Relaxed structures from a DFT study of these cases:
- an O vacancy near the interface of amorphous Al2O3 on amorphous InGaZn4O7
- an O vacancy with 2 N in place of 2 O beside it near the interface of amorphous Al2O3 on amorphous InGaZn4O7

They can include metastable forms and reference structures, such as a clean host or a free molecule. Learned potentials proposed many of the starting structures, and made any amorphous part.

A periodic cell (Al52Ga11In11N2O152Zn44, charge +3, net moment 1 μB), relaxed in HSE06:
272
Lattice="11 0 0 0 11 0 0 0 25.5228" pbc="T T T"
Al 3.65 1.356 0.02
Zn 3.593 4.404 0.066
Zn 0.588 1.355 0.195
O 5.548 3.92 0.162
O 8.567 7.74 0.169
Al 10.708 4.589 0.348
Zn 2.239 6.996 0.388
Zn 10.519 7.902 0.45
Zn 5.105 8.654 0.375
Ga 6.666 0.496 0.514
O 7.011 9.725 0.581
In 7.576 5.814 0.669
O 3.217 8.852 0.775
Zn 8.638 2.315 1.42
O 3.003 5.62 1.43
O 6.027 7.201 1.408
O 3.964 1.884 1.682
O 10.453 1.572 1.819
O 6.879 1.372 2.113
O 7.784 3.987 2.07
O 10.876 4.482 2.134
O 0.886 7.603 2.098
In 7.747 8.44 2.114
In 5.742 3.202 2.247
Zn 4.476 6.538 2.362
Zn 1.374 5.701 2.577
O 8.685 6.596 2.565
Zn 2.384 8.902 2.606
Zn 10.693 10.896 2.741
O 9.541 9.354 2.938
Ga 3.07 0.979 3.027
O 1.684 10.7 3.009
Zn 0.345 2.795 3.165
O 4.914 4.89 3.282
Zn 10.496 7.691 3.521
In 8.956 4.827 3.636
O 3.807 7.916 3.616
O 6.962 9.576 3.637
O 4.397 0.016 3.835
Zn 6.309 0.629 3.832
O 2.186 2.44 3.822
O 5.496 2.541 4.364
O 1.978 5.459 4.448
Zn 5.275 8.97 4.427
In 3.487 3.87 4.571
Ga 8.655 10.005 4.578
O 10.218 3.396 4.709
O 10.289 0.166 4.754
Zn 5.778 5.756 4.806
O 0.959 8.41 4.851
O 9.976 6.328 5.031
Zn 1.088 10.367 5.025
Zn 2.633 7.307 5.074
O 7.671 0.423 5.326
O 7.59 5.024 5.277
O 6.372 7.392 5.558
Zn 4.252 0.518 5.71
In 0.401 4.855 5.731
O 8.947 8.652 5.8
Zn 9.393 1.556 5.861
Ga 8.151 6.88 5.885
In 6.429 3.258 6.146
O 4.646 4.672 6.052
O 2.386 0.228 6.199
O 5.03 9.761 6.197
In 10.786 7.988 6.563
O 1.767 3.592 6.724
Zn 1.447 1.696 6.881
O 3.271 7.705 6.852
Zn 6.617 10.801 6.858
O 5.363 1.473 7.053
O 8.14 2.422 7.112
Zn 5.328 8.125 7.194
O 0.566 6.187 7.419
Zn 2.811 9.591 7.405
O 10.686 1.455 7.573
O 8.698 6.896 7.725
O 0.827 9.332 7.663
Zn 4.668 5.152 7.922
O 6.229 4.047 8.187
Zn 2.3 6.85 8.251
Zn 9.635 2.826 8.441
O 6.734 9.659 8.408
O 5.604 6.774 8.538
Zn 4.168 1.196 8.562
Ga 1.939 3.837 8.559
Zn 0.068 10.816 8.583
Zn 6.876 2.298 8.706
Zn 7.298 5.65 8.706
Zn 10.279 5.742 8.912
O 2.563 2.167 9.019
O 3.791 10.322 8.955
O 3.119 5.124 9.101
In 8.255 8.484 9.096
O 8.806 4.48 9.191
O 0.409 4.049 9.508
O 9.485 10.084 9.613
O 5.618 1.419 9.95
O 8.521 2.038 10.048
O 2.454 7.64 9.965
Zn 5.637 10.239 10.015
O 10.456 7.043 10.338
O 1.105 10.944 10.268
O 7.554 7.063 10.437
Zn 5.56 7.31 10.393
Ga 8.49 0.318 10.661
In 2.811 9.625 10.712
Ga 8.387 3.756 10.86
In 2.039 1.675 10.982
Zn 3.515 5.21 11.058
Ga 1.091 7.234 11.068
O 4.737 8.875 11.216
Zn 10.698 9.859 11.263
O 7.151 10.305 11.256
Ga 5.396 2.459 11.419
O 6.652 3.832 11.415
Zn 0.362 4.395 11.442
O 3.755 3.328 11.707
O 9.517 4.839 11.828
Zn 8.988 6.894 11.78
O 3.325 0.369 11.937
O 4.948 6.157 11.954
O 1.144 8.803 12.015
O 9.63 0.276 12.115
O 0.614 2.598 12.19
O 1.692 5.76 12.163
O 9.382 8.565 12.743
Zn 6.444 5.261 12.768
Zn 4.749 7.912 12.918
Zn 7.74 9.596 12.947
Ga 10.088 1.75 13.007
O 5.591 1.579 13.122
O 8.537 2.734 13.263
Al 4.008 0.702 13.503
Zn 4.075 3.644 13.708
O 7.982 6.09 13.699
Zn 0.05 8.733 13.676
Zn 9.273 4.621 13.763
O 3.034 7.731 13.808
Al 1.995 6.318 13.887
O 6.341 8.365 14.035
Ga 6.982 2.313 14.183
Zn 1.363 2.678 14.193
O 3.146 2.01 14.281
O 6.056 3.987 14.337
O 4.142 10.159 14.441
O 10.973 1.375 14.519
O 10.98 4.185 14.489
O 7.128 10.707 14.495
O 0.511 6.987 14.601
N 3.168 5.117 14.815
O 1.248 9.85 14.77
Al 7.438 7.261 14.93
Al 2.789 9.036 14.947
Al 5.74 9.797 15.197
Al 0.269 0.058 15.581
N 4.042 5.667 15.766
O 9.654 10.415 15.795
Al 8.07 0.155 15.87
O 7.739 1.853 15.877
O 8.851 7.876 15.932
Al 5.92 4.677 16.029
Al 10.511 7.151 16.011
O 6.53 6.361 16.114
Al 10.93 4.027 16.209
O 1.569 3.198 16.335
Al 3.173 3.968 16.423
O 4.77 3.222 16.468
O 2.872 8.283 16.541
O 5.439 0.187 16.575
O 5.955 8.762 16.621
O 10.194 5.605 16.739
O 7.474 4.213 16.919
O 0.762 0.55 17.117
O 0.05 8.401 17.129
Al 9.357 9.26 17.136
Al 4.994 1.691 17.342
O 9.885 3.15 17.25
Al 3.42 6.583 17.423
O 7.803 10.382 17.438
Al 8.063 2.608 17.499
Al 1.588 1.914 17.63
Al 8.669 5.282 17.664
Al 6.337 7.359 17.714
O 2.918 4.824 17.909
Al 1.683 8.66 17.863
Al 6.06 10.075 17.904
O 3.297 1.488 17.951
O 6.37 2.311 18.335
O 4.954 6.441 18.352
O 7.757 6.561 18.474
O 2.288 7.204 18.617
O 2.174 10.03 18.837
O 8.966 1.766 18.893
O 9.586 9.574 18.864
O 1.118 2.941 18.965
Al 10.25 3.088 19.148
O 5.954 8.715 19.055
O 5.14 0.115 19.235
O 9.115 4.521 19.229
Al 3.352 0.262 19.262
Al 9.204 0.175 19.535
Al 2.514 4.229 19.557
Al 5.808 3.127 19.78
O 3.995 3.151 20.062
O 6.453 4.735 20.072
O 1.098 5.295 20.089
Al 5.163 5.94 20.064
Al 10.031 8.507 20.146
Al 8.123 5.656 20.209
O 0.747 8.406 20.201
O 10.804 0.324 20.402
Al 2.01 6.963 20.357
O 9.231 7.055 20.464
Al 1.246 10.123 20.516
O 3.536 5.594 20.594
Al 5.066 8.633 20.589
O 7.819 10.883 20.604
O 2.546 0.367 20.823
Al 6.141 0.353 20.821
O 10.537 3.025 20.976
O 3.328 8.338 20.965
O 5.903 2.057 21.16
O 5.865 7.137 21.172
Al 0.569 4.37 21.46
O 5.339 10.008 21.626
O 9.567 9.238 21.692
Al 10.795 1.474 21.794
Al 4.252 2.643 21.849
O 2.217 3.762 22.014
O 8.393 5.561 22.051
O 1.852 6.637 22.145
Al 9.027 7.295 22.225
Al 8.414 10.488 22.31
O 1.011 10.06 22.416
Al 3.297 5.348 22.519
Al 2.408 0.317 22.631
O 9.264 1.14 22.583
O 3.997 1.165 22.792
O 4.733 4.105 22.784
Al 2.997 8.078 22.754
O 6.867 0.318 23.03
O 1.136 1.633 22.971
O 10.795 4.814 22.985
O 7.635 7.981 22.986
O 4.232 6.831 23.135
Al 5.992 7.224 23.093
O 10.456 7.491 23.265
O 7.562 3.388 23.397
Al 8.963 4.588 23.372
Al 10.642 9.306 23.409
Al 5.111 10.57 23.39
O 3.313 9.839 23.483
Al 7.907 1.675 23.581
Al 0.841 6.362 23.67
Al 1.693 3.289 23.795
O 8.991 9.939 23.947
Al 6.051 4.234 23.992
O 2.296 5.092 24.076
O 5.769 8.867 24.087
O 6.567 5.889 24.194
O 1.963 7.869 24.218
Al 7.71 8.885 24.575
O 3.074 2.761 24.753
Al 2.143 9.573 25.003
O 5.074 0.409 25.089
O 0.437 3.181 25.108
O 9.09 4.73 25.144
O 0.325 9.524 25.11
O 8.029 1.485 25.293
O 2.2 0.336 25.448
O 0.361 6.157 25.427

A periodic cell (Al52Ga11In11N2O152Zn44, charge +2), relaxed in HSE06:
272
Lattice="11 0 0 0 11 0 0 0 25.5228" pbc="T T T"
Al 3.645 1.348 0.022
Zn 3.582 4.396 0.059
Zn 0.585 1.351 0.188
O 5.536 3.907 0.168
O 8.564 7.737 0.172
Al 10.704 4.584 0.34
Zn 2.24 6.987 0.382
Zn 10.518 7.897 0.443
Zn 5.102 8.646 0.378
Ga 6.665 0.493 0.514
O 7.013 9.723 0.583
In 7.575 5.814 0.674
O 3.214 8.845 0.777
Zn 8.637 2.313 1.427
O 3.002 5.614 1.43
O 6.024 7.198 1.417
O 3.96 1.879 1.683
O 10.455 1.569 1.82
O 6.876 1.37 2.115
O 7.779 3.986 2.075
O 10.876 4.477 2.127
O 0.883 7.6 2.101
In 7.749 8.441 2.115
In 5.734 3.199 2.253
Zn 4.471 6.533 2.367
Zn 1.369 5.7 2.574
O 8.68 6.595 2.567
Zn 2.379 8.902 2.606
Zn 10.703 10.896 2.749
O 9.543 9.358 2.936
Ga 3.068 0.976 3.033
O 1.685 10.697 3.021
Zn 0.345 2.795 3.165
O 4.907 4.887 3.29
Zn 10.496 7.695 3.528
In 8.953 4.829 3.641
O 3.806 7.917 3.617
O 6.963 9.58 3.635
O 4.399 0.017 3.837
Zn 6.309 0.632 3.837
O 2.186 2.444 3.816
O 5.5 2.541 4.367
O 1.975 5.463 4.447
Zn 5.278 8.967 4.428
In 3.477 3.87 4.586
Ga 8.654 10.012 4.577
O 10.218 3.399 4.706
O 10.289 0.168 4.758
Zn 5.774 5.752 4.814
O 0.952 8.409 4.855
O 9.973 6.323 5.029
Zn 2.627 7.313 5.074
Zn 1.078 10.366 5.061
O 7.675 0.429 5.33
O 7.587 5.024 5.281
O 6.37 7.392 5.555
Zn 4.261 0.517 5.714
In 0.4 4.855 5.734
O 8.947 8.65 5.784
Zn 9.406 1.558 5.877
Ga 8.147 6.883 5.89
O 4.644 4.67 6.059
O 2.397 0.239 6.2
In 6.434 3.254 6.155
O 5.048 9.766 6.193
In 10.776 7.99 6.573
O 1.779 3.601 6.718
O 3.27 7.721 6.846
Zn 1.478 1.697 6.936
Zn 6.627 10.807 6.87
O 5.37 1.476 7.052
O 8.151 2.428 7.12
Zn 5.338 8.14 7.203
O 0.567 6.194 7.415
Zn 2.804 9.597 7.414
O 10.695 1.472 7.576
O 0.81 9.384 7.616
O 8.708 6.914 7.725
Zn 4.673 5.15 7.933
O 6.236 4.053 8.185
Zn 2.312 6.845 8.242
O 6.744 9.65 8.408
Zn 9.652 2.843 8.459
O 5.604 6.776 8.531
Zn 4.184 1.203 8.573
Ga 1.942 3.848 8.558
Zn 0.075 10.838 8.606
Zn 6.898 2.317 8.724
Zn 7.301 5.663 8.726
Zn 10.273 5.752 8.918
O 3.799 10.327 8.945
O 2.559 2.167 8.995
O 3.119 5.135 9.104
In 8.278 8.499 9.127
O 8.801 4.488 9.203
O 0.403 4.06 9.492
O 9.496 10.112 9.623
O 5.638 1.42 9.95
O 2.424 7.68 9.93
Zn 5.646 10.239 10.024
O 8.529 2.052 10.057
O 10.439 7.08 10.315
O 1.121 10.979 10.277
O 7.554 7.065 10.432
Zn 5.557 7.312 10.388
Ga 8.498 0.336 10.683
In 2.82 9.636 10.713
Ga 8.391 3.764 10.886
In 2.08 1.703 11.006
Zn 3.494 5.207 11.085
Ga 1.078 7.258 11.053
O 4.744 8.874 11.211
Zn 10.71 9.905 11.291
O 7.173 10.289 11.25
Ga 5.403 2.464 11.422
O 6.644 3.851 11.398
Zn 0.37 4.407 11.442
O 3.743 3.307 11.664
O 9.528 4.864 11.822
Zn 8.985 6.907 11.79
O 3.384 0.367 11.895
O 4.945 6.164 11.928
O 1.146 8.825 12
O 9.636 0.313 12.132
O 1.687 5.785 12.125
O 0.628 2.622 12.182
O 9.399 8.585 12.729
Zn 6.425 5.275 12.773
Zn 4.749 7.9 12.93
Ga 10.111 1.793 13.018
Zn 7.746 9.595 12.959
O 5.622 1.579 13.112
O 8.536 2.759 13.231
Al 4.037 0.695 13.479
Zn 4.038 3.667 13.725
O 7.984 6.121 13.671
Zn 0.07 8.715 13.677
Zn 9.261 4.652 13.763
O 3.015 7.76 13.764
Al 2.043 6.301 13.887
O 6.343 8.356 14.035
O 3.139 1.981 14.212
Ga 6.985 2.361 14.184
Zn 1.389 2.723 14.25
O 6.061 4.016 14.316
O 4.16 10.157 14.419
O 10.997 1.393 14.516
O 10.932 4.165 14.494
O 7.141 10.68 14.509
O 0.529 6.974 14.591
N 3.088 5.054 14.771
O 1.252 9.861 14.753
Al 7.463 7.277 14.932
Al 2.795 9.044 14.929
Al 5.742 9.788 15.204
Al 0.292 0.077 15.576
N 4.098 5.69 15.796
O 9.674 10.448 15.811
Al 8.077 0.161 15.872
O 7.735 1.857 15.858
O 8.887 7.911 15.905
Al 5.839 4.748 16
Al 10.529 7.144 16.003
Al 10.912 4.026 16.215
O 6.659 6.364 16.162
O 1.56 3.233 16.358
O 4.725 3.209 16.407
Al 3.172 4.108 16.392
O 2.891 8.325 16.524
O 5.429 0.177 16.576
O 5.979 8.762 16.628
O 10.15 5.606 16.726
O 7.412 4.196 16.932
O 0.8 0.569 17.107
O 0.07 8.396 17.123
Al 9.387 9.266 17.124
O 9.863 3.137 17.245
Al 4.96 1.711 17.282
Al 3.45 6.528 17.402
Al 8.03 2.608 17.492
O 7.816 10.405 17.453
Al 1.611 1.947 17.624
Al 8.609 5.284 17.64
Al 6.353 7.361 17.726
Al 1.716 8.655 17.834
Al 6.066 10.078 17.906
O 3.303 1.478 17.969
O 2.915 4.788 17.979
O 6.332 2.279 18.32
O 4.972 6.443 18.366
O 7.755 6.561 18.521
O 2.312 7.199 18.596
O 2.163 10.019 18.841
O 8.939 1.759 18.894
O 9.589 9.554 18.863
O 1.098 2.918 18.991
Al 10.228 3.079 19.134
O 5.985 8.713 19.062
O 9.097 4.513 19.209
O 5.128 0.068 19.259
Al 3.347 0.249 19.256
Al 9.188 0.161 19.515
Al 2.498 4.199 19.587
Al 5.792 3.103 19.765
O 3.987 3.123 20.102
O 6.442 4.707 20.079
O 1.087 5.299 20.093
Al 5.162 5.922 20.064
Al 10.038 8.487 20.144
Al 8.122 5.646 20.2
O 0.753 8.391 20.215
Al 2.015 6.953 20.338
O 10.789 0.313 20.399
O 9.262 7.026 20.478
Al 1.24 10.114 20.505
O 3.538 5.58 20.613
Al 5.077 8.623 20.582
O 7.819 10.869 20.608
Al 6.136 0.326 20.803
O 2.542 0.352 20.824
O 10.504 3.027 20.979
O 3.34 8.327 20.962
O 5.922 2.033 21.155
O 5.866 7.122 21.177
Al 0.535 4.377 21.454
O 5.357 9.985 21.641
O 9.562 9.221 21.692
Al 10.787 1.472 21.781
Al 4.292 2.613 21.856
O 2.177 3.775 22.013
O 8.37 5.555 22.055
O 1.851 6.639 22.143
Al 9.026 7.286 22.226
Al 8.414 10.48 22.308
O 1.008 10.05 22.416
Al 3.285 5.337 22.511
Al 2.406 0.304 22.622
O 9.265 1.131 22.588
Al 2.997 8.065 22.746
O 4.002 1.147 22.798
O 4.723 4.082 22.799
O 1.133 1.622 22.962
O 10.775 4.824 22.986
O 7.633 7.967 22.993
O 6.872 0.303 23.055
O 4.229 6.818 23.142
Al 5.989 7.211 23.09
O 10.45 7.486 23.277
O 7.555 3.378 23.407
Al 8.948 4.587 23.372
Al 10.641 9.299 23.405
Al 5.115 10.557 23.392
O 3.312 9.829 23.484
Al 7.909 1.665 23.586
Al 0.838 6.359 23.665
Al 1.685 3.28 23.78
O 8.993 9.929 23.947
Al 6.044 4.224 24.001
O 2.291 5.085 24.078
O 5.769 8.854 24.095
O 6.561 5.879 24.204
O 1.963 7.862 24.218
Al 7.707 8.88 24.573
O 3.058 2.749 24.754
Al 2.142 9.565 24.998
O 5.071 0.4 25.096
O 0.425 3.173 25.096
O 9.083 4.727 25.147
O 0.324 9.518 25.109
O 8.034 1.481 25.301
O 0.36 6.152 25.428
O 2.197 0.326 25.456

A periodic cell (Al52Ga11In11N2O152Zn44, charge +1, net moment 1 μB), relaxed in HSE06:
272
Lattice="11 0 0 0 11 0 0 0 25.5228" pbc="T T T"
Al 3.615 1.353 0.028
Zn 3.536 4.387 0.037
Zn 0.555 1.369 0.184
O 5.497 3.91 0.17
O 8.545 7.764 0.157
Al 10.675 4.596 0.314
Zn 2.214 7.007 0.386
Zn 10.498 7.925 0.41
Zn 5.081 8.644 0.364
Ga 6.629 0.497 0.496
O 6.979 9.726 0.562
In 7.561 5.83 0.672
O 3.193 8.867 0.762
Zn 8.611 2.295 1.402
O 2.99 5.624 1.411
O 6.006 7.207 1.409
O 3.954 1.871 1.683
O 10.434 1.567 1.824
O 6.863 1.366 2.094
O 7.77 3.982 2.06
O 10.871 4.487 2.101
O 0.881 7.615 2.084
In 7.747 8.464 2.104
In 5.721 3.206 2.265
Zn 4.459 6.528 2.372
O 8.65 6.595 2.542
Zn 1.365 5.703 2.569
Zn 2.379 8.922 2.61
Zn 10.725 10.914 2.804
O 9.546 9.367 2.949
Ga 3.072 0.981 3.057
Zn 0.345 2.808 3.15
O 1.694 10.705 3.053
O 4.874 4.886 3.309
Zn 10.509 7.711 3.528
In 8.948 4.832 3.626
O 3.813 7.934 3.612
O 6.975 9.592 3.639
O 2.192 2.467 3.803
O 4.416 0.033 3.855
Zn 6.328 0.66 3.859
O 5.567 2.557 4.365
O 1.976 5.485 4.442
Zn 5.302 8.96 4.439
In 3.453 3.877 4.649
Ga 8.659 10.009 4.6
O 10.229 3.418 4.683
O 10.299 0.161 4.796
Zn 5.782 5.716 4.824
O 0.946 8.405 4.853
O 9.972 6.33 5.012
Zn 2.63 7.339 5.073
Zn 1.065 10.352 5.184
O 7.602 5.014 5.282
O 7.699 0.438 5.354
O 6.37 7.366 5.553
Zn 4.28 0.471 5.745
In 0.403 4.853 5.725
O 8.935 8.641 5.813
Zn 9.44 1.544 5.947
Ga 8.146 6.86 5.907
O 4.668 4.649 6.096
O 2.434 0.231 6.247
In 6.471 3.231 6.192
O 5.128 9.75 6.212
In 10.777 7.969 6.576
O 1.821 3.61 6.678
O 3.27 7.764 6.844
Zn 6.667 10.815 6.91
O 5.403 1.471 7.027
Zn 1.54 1.687 7.038
O 8.219 2.472 7.165
Zn 5.331 8.11 7.201
O 0.585 6.187 7.404
O 0.769 9.467 7.522
Zn 2.788 9.607 7.535
O 10.728 1.48 7.617
O 8.733 6.875 7.739
Zn 4.715 5.136 7.98
O 6.279 4.05 8.22
Zn 2.354 6.824 8.231
Ga 1.991 3.873 8.529
O 6.833 9.694 8.464
Zn 4.265 1.234 8.579
Zn 9.734 2.862 8.576
O 5.623 6.782 8.554
Zn 0.076 10.844 8.656
Zn 7.04 2.369 8.813
O 2.581 2.161 8.907
Zn 7.333 5.628 8.86
Zn 10.255 5.729 8.907
O 3.856 10.371 9.008
O 3.135 5.165 9.117
In 8.363 8.511 9.122
O 0.415 4.043 9.425
O 8.818 4.465 9.407
O 9.562 10.107 9.728
O 2.408 7.856 9.813
O 5.718 1.414 9.944
O 8.607 2.021 10.118
Zn 5.754 10.259 10.071
O 10.487 7.135 10.224
O 1.213 0.006 10.285
O 7.57 7.107 10.428
Zn 5.56 7.309 10.412
Ga 8.587 0.337 10.835
In 2.891 9.695 10.8
In 2.162 1.742 10.988
Ga 1.142 7.3 10.975
Ga 8.47 3.673 11.152
Zn 3.517 5.128 11.227
O 4.791 8.898 11.259
Ga 5.434 2.493 11.389
O 6.654 3.893 11.418
Zn 0.391 4.464 11.38
Zn 10.844 9.962 11.376
O 7.223 10.322 11.381
O 3.727 3.191 11.461
Zn 9.057 6.941 11.682
O 9.592 4.982 11.937
O 1.735 5.822 11.972
O 5.005 6.152 11.971
O 1.214 8.8 12.037
O 0.665 2.673 12.118
O 9.778 0.292 12.244
O 3.291 0.415 12.164
Zn 6.518 5.278 12.829
O 9.423 8.5 12.78
O 8.546 2.579 12.882
O 5.695 1.586 13.045
Zn 4.809 7.903 12.966
Ga 10.235 1.855 13.09
Zn 7.798 9.524 13.051
Al 4.241 0.596 13.616
Zn 0.106 8.502 13.696
O 3.094 7.597 13.84
N 2.731 4.34 13.942
Zn 9.682 5.333 13.903
O 7.928 6.118 13.876
Al 2.144 6.109 13.978
Ga 7.184 2.248 14.059
Zn 1.422 2.92 14.115
O 6.38 8.341 14.125
Zn 4.362 3.396 14.176
O 0.339 1.256 14.409
O 6.272 3.893 14.402
O 0.375 6.632 14.358
O 4.281 9.973 14.371
O 10.547 3.755 14.488
O 7.206 10.691 14.592
O 1.283 9.632 14.81
O 3.936 1.64 14.998
Al 2.902 8.944 14.951
Al 7.352 7.223 15.14
Al 5.826 9.76 15.283
Al 0.333 10.934 15.528
O 7.913 1.863 15.754
O 9.67 10.215 15.855
Al 8.145 0.135 15.998
N 2.341 5.947 15.974
Al 6.167 4.576 16.09
O 6.162 6.331 16.136
Al 10.778 3.749 16.192
Al 0.608 6.589 16.16
O 1.492 3.147 16.338
O 4.562 3.727 16.316
O 8.763 7.438 16.273
Al 2.848 4.274 16.514
O 5.371 0.089 16.583
O 3.165 8.499 16.629
Al 4.676 1.748 16.729
O 6.458 8.854 16.681
O 7.741 4.301 16.84
O 10.437 5.411 16.757
O 0.344 8.165 16.989
Al 9.672 8.798 16.974
O 0.789 0.437 17.077
O 9.924 2.802 17.311
Al 8.03 2.592 17.471
Al 3.286 6.522 17.546
Al 1.511 1.876 17.626
Al 8.787 5.587 17.551
O 7.765 0.001 17.734
O 3.263 1.54 17.848
Al 6.263 7.44 17.791
Al 1.875 8.794 17.814
O 6.137 2.468 17.913
Al 6.099 10.27 18.005
O 3.014 4.757 18.165
O 4.855 6.546 18.409
O 7.621 6.546 18.519
O 9.508 9.439 18.632
O 2.232 7.299 18.654
O 2.229 10.122 18.863
O 1.073 2.885 19.009
O 5.84 8.813 19.025
O 8.704 1.955 19.101
O 9.207 4.661 19.098
Al 8.943 0.176 19.223
Al 10.161 3.1 19.158
O 5.143 0.216 19.332
Al 3.381 0.433 19.263
Al 5.716 3.022 19.551
Al 2.469 4.144 19.723
O 6.381 4.643 19.957
Al 5.123 5.877 20.049
O 3.942 3.007 20.111
O 1.046 5.343 20.091
Al 8.088 5.632 20.113
Al 9.96 8.561 20.07
O 10.656 0.307 20.238
O 0.679 8.479 20.193
Al 1.898 7.015 20.364
O 9.205 7.072 20.404
Al 1.172 10.205 20.432
O 7.773 10.777 20.533
Al 4.988 8.616 20.564
O 3.531 5.526 20.665
O 2.454 0.466 20.789
Al 6.14 0.335 20.892
O 6.005 2.086 21.049
O 10.452 3.062 20.981
O 3.269 8.321 20.975
O 5.816 7.116 21.137
Al 0.447 4.434 21.443
O 5.298 9.957 21.637
Al 10.74 1.452 21.678
O 9.519 9.217 21.657
Al 4.424 2.595 21.818
O 2.084 3.829 21.963
O 8.341 5.555 21.974
O 1.8 6.663 22.149
Al 8.997 7.307 22.157
Al 8.404 10.5 22.221
O 0.922 10.144 22.355
O 9.234 1.131 22.529
Al 3.248 5.329 22.502
Al 2.363 0.355 22.571
O 4.022 1.137 22.726
O 4.701 4.062 22.805
Al 2.963 8.064 22.751
O 6.819 0.349 22.925
O 1.084 1.654 22.912
O 10.709 4.876 22.983
O 7.604 7.94 22.976
O 4.198 6.816 23.143
Al 5.96 7.204 23.056
O 10.41 7.514 23.245
Al 8.886 4.626 23.344
O 7.522 3.388 23.395
Al 10.594 9.332 23.354
Al 5.056 10.552 23.365
Al 7.889 1.673 23.533
O 3.241 9.859 23.463
Al 1.645 3.274 23.734
Al 0.787 6.378 23.657
O 8.928 9.955 23.889
Al 6.015 4.223 24.01
O 2.254 5.076 24.061
O 5.737 8.866 24.071
O 6.545 5.876 24.183
O 1.93 7.877 24.221
Al 7.676 8.881 24.537
O 3.019 2.732 24.723
Al 2.103 9.588 24.988
O 5.04 0.414 25.06
O 0.391 3.183 25.068
O 9.048 4.748 25.126
O 0.282 9.547 25.06
O 7.992 1.472 25.253
O 0.327 6.171 25.416
O 2.163 0.336 25.479
